Relaxed structures: amorphous Si14Ge5Te45S36

A learned potential made each cell by melting and quenching, and DFT then relaxed it at 0 K.

A cell of the glass, with its volume free (5 Ge, 36 S, 14 Si and 45 Te atoms), relaxed in r2SCAN+rVV10:
100
Lattice="14.7774 0 0 0 14.7774 0 0 0 14.7774" pbc="T T T"
S 2.445 5.567 0.428
Te 7.752 4.98 0.531
Te 10.338 4.322 0.587
Te 13.524 13.081 0.629
Te 10.688 1.502 0.724
Si 3.422 3.683 0.772
S 1.68 2.481 1.029
S 13.743 4.958 0.98
S 5.477 10.861 0.96
S 14.437 9.362 1.242
Te 11.03 11.6 1.239
Te 4.297 14.387 1.192
Ge 12.215 9.234 1.366
Si 0.916 4.464 1.457
Si 4.694 8.981 1.599
S 2.715 9.046 2.408
S 4.548 3.806 2.586
S 2.004 12.465 2.834
S 5.856 7.937 3.032
Te 9.232 10.005 3.091
Te 8.325 13.487 3.125
Te 5.999 0.225 3.218
S 14.525 0.891 3.288
S 8.79 2.454 3.492
S 1.065 4.652 3.603
Te 11.357 8.37 3.682
Si 2.915 10.732 3.704
S 12.251 3.614 3.892
Si 2.965 3.764 4.038
Te 13.154 12.165 4.117
S 4.96 11.113 4.27
S 7.173 5.401 4.524
Si 13.172 1.845 4.622
Si 0.815 12.337 4.623
S 2.953 1.696 4.681
Si 10.543 2.607 4.683
Si 5.523 9.1 4.786
Si 0.982 0.999 5.022
S 11.427 0.716 5.097
Si 7.976 3.537 5.131
S 1.672 10.54 5.427
S 3.474 5.094 5.634
Te 8.525 12.163 5.593
S 7.375 8.772 5.796
S 1.26 13.895 6.029
Ge 5.632 4.83 6.062
S 6.313 2.701 6.189
S 14.495 2.166 6.278
S 4.216 8.388 6.327
S 9.727 3.643 6.35
Te 12.096 11.926 6.749
Te 8.147 14.641 6.919
Te 13.446 5.509 6.958
Te 14.725 7.91 7.17
Si 6.073 8.003 7.323
Te 9.908 7.498 7.422
Te 4.231 13.837 7.48
S 6.137 5.953 7.94
Te 14.123 11.104 8.343
S 9.385 11.333 8.478
Te 2.661 0.977 8.779
Te 11.509 5.758 8.884
Te 10.862 14.75 8.868
Ge 8.768 9.336 8.958
Te 6.514 13.991 9.013
S 6.465 9.06 9.089
Te 4.595 2.881 9.462
Te 2.837 5.04 9.554
Te 9.051 1.9 9.765
Te 0.798 7.729 9.763
Te 0.742 13.129 9.768
Te 0.552 3.513 9.899
Te 13.214 0.857 9.985
Te 3.019 11.579 9.98
Te 13.106 8.186 11.055
S 9.246 8.874 11.124
Te 9.482 5.532 11.543
Te 10.669 3.023 11.689
Te 9.071 12.616 11.827
S 4.276 0.083 12.145
Te 2.279 9.867 12.059
S 5.98 10.355 12.135
Si 8.132 10.309 12.239
Te 13.131 10.691 12.299
Te 1.194 2.773 12.51
Te 7.056 4.897 12.559
Te 13.108 14.451 12.643
Te 1.89 0.113 12.689
Te 13.672 6.416 13.462
S 7.425 1.024 13.747
S 4.639 3.221 13.897
Ge 5.195 0.989 13.973
S 2.018 11.267 14.021
Si 6.151 9.646 14.123
Te 13.096 1.984 14.179
S 8.291 9.538 14.235
Te 7.918 13.484 14.211
Te 11.329 7.514 14.318
Ge 14.607 10.933 14.417
S 4.987 7.894 14.558

A cell of the glass, with its volume free (5 Ge, 36 S, 14 Si and 45 Te atoms), relaxed in r2SCAN+rVV10:
100
Lattice="14.7836 0 0 0 14.7836 0 0 0 14.7836" pbc="T T T"
Te 13.807 14.261 0.005
Te 7.957 2.15 0.095
Ge 1.289 6.472 0.124
S 2.416 8.398 0.256
S 11.573 1.017 0.424
S 5.852 6.765 0.406
Te 5.393 13.349 0.364
Ge 12.312 3.06 0.677
S 13.907 6.644 0.725
S 2.697 5.232 1.32
Ge 3.888 7.152 1.385
S 14.429 3.063 1.475
Te 13.109 10.018 1.496
S 2.322 0.982 1.564
Te 5.812 2.914 1.609
Si 0.181 1.026 1.727
Te 12.08 12.579 1.996
Te 8.896 14.775 1.979
Te 10.579 4.442 2.064
Te 6.76 5.429 2.223
Te 9.075 8.248 2.335
Te 7.749 10.697 2.569
Te 6.324 13.92 2.852
S 4.306 8.15 3.378
Si 2.111 0.243 3.568
S 0.941 7.127 3.567
S 14.757 0.223 3.686
S 12.899 9.092 3.743
Te 12.335 5.338 3.919
S 3.072 13.173 3.888
Te 10.158 11.397 4.007
Si 2.924 6.955 4.425
Ge 9.491 0.756 4.488
S 3.55 4.891 4.452
S 11.616 1.441 4.614
Si 14.78 8.702 4.646
S 1.238 10.379 5.115
S 2.983 1.369 5.156
Te 7.516 2.226 5.218
Te 8.42 6.532 5.429
Si 3.521 14.165 5.792
Te 11.595 3.535 5.892
Te 9.546 13.253 5.91
S 0.525 4.437 6.09
Si 2.543 5.104 6.296
S 5.564 13.937 6.279
S 2.796 7.228 6.528
S 14.098 8.198 6.598
Te 7.179 10.362 6.628
Si 0.293 10.067 6.999
Te 10.027 8.029 7.075
Te 4.655 11.822 7.312
S 2.487 13.357 7.402
Te 7.006 5.317 7.482
S 13.745 11.635 7.596
Te 8.499 3.028 7.82
Si 1.035 3.536 7.943
S 3.133 3.994 7.996
Te 11.797 6.104 8.015
S 0.635 1.451 8.114
Te 5.618 8.64 8.087
S 12 1.39 8.692
S 1.427 9.875 8.788
Te 8.801 11.007 9.165
Te 7.871 13.647 9.379
Si 13.877 2.035 9.472
Si 14.435 10.888 9.471
Te 14.395 4.462 9.784
Te 10.347 4.708 9.929
S 12.864 9.514 9.993
Te 3.697 1.168 10.218
Te 5.355 5.191 10.6
Te 6.721 9.415 10.649
Si 11.85 0.62 10.684
Te 8.883 7.135 10.718
S 0.119 12.44 10.837
S 11.435 13.328 10.808
Te 4.175 12.646 11.249
Te 6.158 1.463 11.335
Si 9.448 13.934 11.348
S 13.797 1.104 11.387
Te 4.536 7.615 11.555
Te 9.826 1.602 11.81
Si 13.429 9.012 11.982
S 12.485 7.115 12.216
Te 9.269 10.643 12.165
S 0.75 9.13 12.277
Te 2.57 14.621 12.426
Ge 0.16 11.272 12.77
Te 5.883 3.714 12.911
S 0.86 5.587 12.913
Te 3.825 10.555 12.936
S 8.749 12.87 13.029
S 12.793 10.669 13.229
S 12.419 4.073 13.388
Te 8.763 6.419 13.366
Si 13.601 5.826 13.551
Te 1.436 12.498 14.639
Te 6.085 10.658 14.698
Te 10.499 8.18 14.777

A cell of the glass, with its volume free (5 Ge, 36 S, 14 Si and 45 Te atoms), relaxed in r2SCAN+rVV10:
100
Lattice="14.8148 0 0 0 14.8148 0 0 0 14.8148" pbc="T T T"
S 1.249 6.944 0.243
S 12.59 0.534 0.406
S 13.96 4.028 0.491
Te 4.238 9.565 0.599
Si 14.143 6.142 0.709
Te 8.86 8.088 0.715
Te 4.929 6.967 0.929
S 1.388 0.694 1.033
Te 12.496 11.551 1.112
Te 6.583 10.848 1.315
Si 3.098 1.902 1.488
Te 9.894 12.519 1.497
S 9.105 1.438 1.62
Te 7.418 14.539 1.664
Ge 10.889 0.052 1.827
S 2.611 3.939 1.779
S 2.718 12.436 2.389
Si 13.244 4.22 2.489
S 11.192 3.604 2.653
S 13.581 6.308 2.749
Si 2.068 14.446 2.743
S 3.751 6.82 3.154
S 3.693 0.912 3.298
Te 6.486 3.76 3.252
Ge 3.981 4.626 3.464
S 14.671 10.378 3.775
S 11.729 0.222 3.899
S 14.081 2.912 3.952
Te 6.485 10.346 4.043
Si 12.026 2.309 4.119
Te 6.995 7.621 4.053
Te 10.839 9.322 4.053
Ge 1.321 12.024 4.08
S 0.609 14.134 4.268
Te 6.59 14.256 4.361
Te 9.466 7.293 5.273
S 1.38 7.654 5.542
Si 0.703 9.672 5.62
Te 6.672 2.607 5.755
Te 2.989 3.925 5.751
S 12.961 6.287 5.868
S 11.023 2.797 5.965
S 2.158 11.194 5.977
Te 11.164 10.862 6.313
Te 8.569 14.167 6.253
Si 14.504 7.399 6.832
Te 4.489 5.918 6.896
Te 5.027 9.584 6.915
Te 4.406 14.001 6.948
Te 8.603 11.555 7.023
S 13.025 14.68 6.967
S 14.099 9.47 7.195
Te 7.084 4.816 7.308
Si 12.307 1.855 7.37
S 14.017 3.07 7.659
Ge 13.078 5.105 7.761
Te 2.08 0.18 8.053
Te 5.237 11.919 8.509
S 14.741 6.311 8.641
S 11.038 5.163 8.694
Te 6.218 8.09 8.896
Si 12.294 14.432 8.953
S 11.196 1.43 9.134
S 2.325 8.808 9.145
S 11.121 12.722 9.449
Te 9.958 9.124 9.455
Te 3.25 4.849 9.817
Ge 3.889 7.388 10.009
Te 5.482 1.789 10.44
Te 11.399 6.876 10.367
S 13.855 14.171 10.381
Te 7.182 14.445 10.387
Te 3.131 0.294 10.608
Te 8.67 3.418 10.621
Si 12.432 12.762 11.14
Te 8.079 6.081 11.205
Si 2.011 9.18 11.208
Te 0.392 2.466 11.433
Te 8.121 9.471 11.525
S 13.204 10.814 11.545
S 1.863 11.302 11.538
S 0.236 8.073 11.707
Te 12.929 4.187 11.853
S 3.723 8.286 12.103
Te 2.027 4.416 12.336
Te 10.602 2.909 12.579
Si 0.091 11.366 12.729
S 11.252 13.449 12.757
Te 5.942 5.579 12.907
Te 7.241 13.803 13.13
S 14.775 13.369 13.478
Te 9.962 9.694 13.618
Si 0.059 8.197 13.812
Te 4.595 14.053 13.785
Te 4.583 1.97 14.295
S 12.95 7.391 14.255
Si 12.762 13.425 14.299
Te 9.881 5.66 14.546
S 0.426 10.181 14.486
Te 7.581 4.165 14.658

A cell of the glass, with its volume free (5 Ge, 36 S, 14 Si and 45 Te atoms), relaxed in r2SCAN+rVV10:
100
Lattice="14.8097 0 0 0 14.8097 0 0 0 14.8097" pbc="T T T"
S 3.351 1.634 0.25
S 0.786 14.364 0.218
Te 6.921 0.602 0.416
S 14.712 3.013 0.511
Te 12.895 6.25 0.619
S 9.953 8.679 0.581
Te 9.456 3.961 1.014
Te 13.482 10.135 1.013
Te 2.068 7.073 1.058
Ge 1.341 1.484 1.221
Te 1.284 9.662 1.562
S 8 11.737 1.794
Te 12.031 1.338 2.02
S 4.717 10.212 1.997
Ge 14.158 4.537 2.128
Te 5.717 6.131 2.13
Ge 9.206 9.913 2.286
S 3.377 13.41 2.453
Te 7.842 2.071 2.678
Te 8.469 5.811 2.744
Te 4.967 3.626 2.857
Si 6.55 10.706 2.965
Si 12.477 9.428 3.229
Te 1.366 5.676 3.329
Te 11.893 6.997 3.327
Te 9.99 0.265 3.41
S 1.524 1.466 3.453
S 7.616 8.952 3.527
S 10.821 10.743 3.543
Ge 3.924 11.568 3.591
S 0.223 12.945 3.802
Si 1.936 14.228 3.792
Te 12.796 3.245 3.925
Te 6.051 0.607 4.579
S 5.884 11.87 4.62
S 13.83 9.793 4.878
S 2.547 10.533 5.004
Si 1.33 12.216 5.48
Te 4.527 6.652 5.566
S 12.068 12.973 5.56
Te 5.751 3.063 5.757
S 2.611 13.917 5.793
Te 8.631 4.876 5.945
Te 9.832 7.419 6.022
S 8.723 11.347 6.28
Si 13.168 11.274 6.268
Te 13.557 6.102 6.408
Si 10.604 12.201 6.908
Te 1.021 3.142 6.972
S 14.292 1.1 7.067
S 0.215 11.751 7.219
Te 5.727 8.418 7.352
Te 2.859 5.522 7.519
S 6.233 13.728 7.706
S 11.802 10.64 7.776
Te 0.812 7.295 7.877
Si 8.034 12.575 7.889
Te 7.338 2.25 8.138
S 9.787 13.776 8.075
Te 2.905 1.474 8.325
Te 12.183 4.942 8.516
Te 8.055 4.881 8.743
Te 9.139 7.997 8.65
Si 13.779 1.012 9.09
S 11.7 1.334 9.569
S 7.562 11.465 9.678
Te 4.531 3.091 9.77
Te 5.358 6.832 9.766
Te 11.572 7.204 9.837
Te 3.364 8.852 9.804
Ge 5.913 12.97 9.789
S 14.278 13.85 9.811
S 3.836 12.347 10.286
S 14.563 2.531 10.397
S 11.011 13.046 11.116
Si 12.67 2.112 11.315
S 6.047 14.501 11.402
Si 13.016 13.7 11.506
Te 2.455 4.116 11.557
Te 7.121 8.498 11.774
S 2.447 0.327 11.907
Te 9.155 2.323 11.922
Te 14.468 7.986 11.911
Si 4.076 13.778 11.855
S 10.849 9.681 12.202
Te 2.187 9.003 12.318
Te 11.413 3.97 12.416
Te 6.519 4.25 12.558
Te 4.202 5.942 12.639
Si 11.568 11.649 12.604
S 13.67 11.995 12.649
S 12.945 0.588 12.808
Te 14.445 5.446 12.954
Te 7.973 6.371 13.519
S 7.561 10.35 13.474
Te 9.216 0.327 13.864
Si 9.598 10.171 13.877
S 3.991 13.092 13.88
Si 2.621 14.734 13.998
S 10.593 11.983 14.48

A cell of the glass, with its volume free (5 Ge, 36 S, 14 Si and 45 Te atoms), relaxed in r2SCAN+rVV10:
100
Lattice="14.7277 0 0 0 14.7277 0 0 0 14.7277" pbc="T T T"
Te 4.544 8.47 0.338
Te 9.186 2.06 0.487
S 10.917 8.398 0.546
Te 11.041 4.111 0.584
S 14.443 7.974 0.67
Te 5.992 11.957 0.755
Si 10.675 10.496 0.9
Te 3.594 13.406 0.971
Te 1.545 1.323 1.094
S 12.283 11.441 1.946
Te 6.589 8.223 2.124
Te 7.314 13.96 2.136
Te 13.906 0.381 2.244
S 9.153 10.675 2.387
Te 5.965 5.537 2.485
Te 2.17 6.804 2.745
Te 2.967 2.919 2.873
Te 11.391 3.777 3.349
Si 10.691 11.825 3.336
Te 14.154 3.697 3.374
Te 10.13 14.306 3.463
S 1.911 12.991 3.947
Te 4.66 1.156 4.126
Te 7.866 3.926 4.295
Te 14.716 6.303 4.327
Te 5.293 10.857 4.531
Te 4.235 6.05 4.624
Te 10.242 7.323 4.769
Te 7.092 12.844 4.764
S 10.926 10.994 5.266
S 11.961 14.491 5.264
Te 0.666 14.713 5.296
Ge 3.223 12.092 5.484
Ge 3.068 0.712 6.121
Te 9.029 1.951 6.168
Te 11.689 5.436 6.276
Te 8.097 7.81 6.301
S 1.994 10.452 6.387
Te 6.705 5.359 6.5
Ge 11.479 12.755 6.539
Te 13.991 2.539 6.67
Te 1.614 4.078 6.735
S 13.784 8.829 6.855
S 3.918 13.555 7
Te 6.942 0.984 7.678
S 13.355 12.275 7.654
S 5.392 7.187 8.049
S 9.827 13.185 8.039
Te 3.141 2.306 8.147
Si 12.913 10.259 8.172
S 10.819 9.842 8.262
Si 2.699 10.228 8.369
Te 10.006 3.3 8.484
Si 0.02 8.262 8.687
S 4.794 10.477 8.696
S 2.139 8.193 8.798
Te 11.874 6.345 8.931
Te 13.937 1.159 9.131
S 14.258 6.26 9.217
Si 10.099 11.517 9.355
S 1.998 11.702 9.766
Si 6.153 6.819 9.937
S 4.971 13.833 9.927
S 13.923 9.757 9.967
S 8.179 10.991 10.139
Si 4.09 11.899 10.131
Te 8.355 1.635 10.163
S 8.256 7.334 10.2
S 6.253 4.711 10.381
S 2.586 4.786 10.605
S 11.462 12.221 10.883
Te 14.001 3.069 11.037
S 4.753 2.032 11.204
Si 8.54 9.163 11.255
Si 4.469 4.065 11.381
S 4.92 7.794 11.354
Te 11.272 3.51 11.499
S 10.635 8.895 11.613
Te 10.704 0.853 11.693
Te 1.84 0.527 11.782
Ge 5.502 13.564 12.096
S 4.607 11.501 12.169
Si 11.251 10.756 12.425
Si 2.358 5.483 12.6
S 1.803 7.551 12.617
Te 7.834 14.376 12.732
S 12.932 6.881 12.763
Te 0.047 13.603 12.993
S 7.535 9.4 13.098
Ge 6.173 7.587 13.216
Te 7.427 3.057 13.319
S 13.155 10.378 13.343
S 4.202 4.807 13.408
Te 4.047 0.527 13.611
Si 0.133 6.767 13.687
S 0.75 4.739 13.833
S 10.005 11.611 13.927
Te 7.975 5.794 14.016
Si 12.746 8.454 14.192
Te 12.954 0.494 14.309

A cell of the glass, with its volume free (5 Ge, 36 S, 14 Si and 45 Te atoms), relaxed in r2SCAN+rVV10:
100
Lattice="14.6742 0 0 0 14.6742 0 0 0 14.6742" pbc="T T T"
Te 9.426 11.707 0.338
Te 9.395 0.764 0.353
Te 5.259 5.097 0.546
S 12.269 5.12 1.135
Te 7.281 3.236 1.276
Te 2.81 10.368 1.375
Te 6.519 0.1 1.526
S 0.146 2.661 1.595
S 1.007 6.06 1.605
Te 4.564 8.255 1.61
Te 10.088 9.351 1.551
Te 6.85 11.915 1.559
Si 14.148 4.623 2.006
Te 10.991 13.415 2.737
Te 13.14 11.255 2.858
Si 11.632 4.794 3.15
Te 3.839 12.356 3.104
Te 0.756 9.436 3.438
S 10.419 3.084 3.546
Te 6.653 4.638 3.789
S 10.396 6.372 3.826
Te 0.208 13.215 3.908
S 13.583 4.631 4.046
Te 12.781 0.279 4.146
Te 2.846 4.78 4.175
Te 3.566 7.556 4.376
Ge 9.083 4.638 4.505
Te 1.887 1.253 4.594
Te 5.033 0.485 5.059
Te 7.508 8.262 5.207
Te 7.877 14.672 5.3
Te 10.822 10.344 5.524
Te 4.017 10.794 5.498
Te 6.773 10.895 5.501
Te 14.34 8.811 6.097
Te 4.14 4.612 6.6
S 8.905 4.512 6.741
S 12.218 5.964 6.775
Te 2.125 7.237 7.007
Ge 1.657 0.974 7.108
S 11.52 2.435 7.135
S 0.125 3.817 7.171
Te 9.506 8.442 7.248
Te 0.145 11.215 7.224
Te 12.102 12.011 7.236
Si 10.893 4.466 7.506
Si 4.639 0.035 7.578
S 14.235 0.403 7.661
Si 7.81 14.073 7.704
S 2.729 13.816 7.851
Si 13.46 2.359 8.002
Ge 2.977 2.816 8.158
S 9.223 12.593 8.34
S 5.944 13.229 8.334
Te 3.464 9.088 8.402
S 4.886 1.78 8.809
Si 12.232 6.581 8.838
S 8.448 0.987 9.012
S 11.731 8.549 9.139
Te 7.242 8.915 9.243
Ge 0.238 4.372 9.352
S 10.811 5.098 9.529
S 14.2 6.422 9.773
Si 9.691 14.129 9.796
S 2.351 3.997 9.99
S 11.747 14.577 10.021
S 13.502 2.817 10.077
S 0.062 9.383 10.936
S 0.472 12.905 10.961
Te 5.001 8.188 11.14
S 12.026 11.343 11.148
Te 6.641 5.776 11.181
Te 8.817 9.951 11.213
Te 8.65 3.278 11.491
S 3.335 14.614 11.513
Si 14.056 11.248 11.734
S 3.34 11.022 11.789
Si 11.479 13.32 11.801
S 9.303 13.422 11.756
Si 2.314 12.794 12.073
Te 10.282 7.828 12.16
Te 4.766 4.382 12.629
S 0.378 1.358 12.823
Si 0.141 8.924 12.994
S 0.661 4.698 13.051
Si 2.298 0.538 13.262
Te 7.255 1.653 13.34
Te 10.406 4.329 13.308
Te 11.591 1.732 13.524
S 1.986 7.948 13.519
Te 6.258 9.109 13.645
S 12.376 13.728 13.585
Te 5.103 11.583 13.736
S 13.47 7.468 13.799
S 14.371 10.833 13.815
Si 0.622 6.474 14.226
S 2.032 13.305 14.166
Ge 1.067 2.875 14.259
S 3.155 2.039 14.513
Te 9.139 7.273 14.627
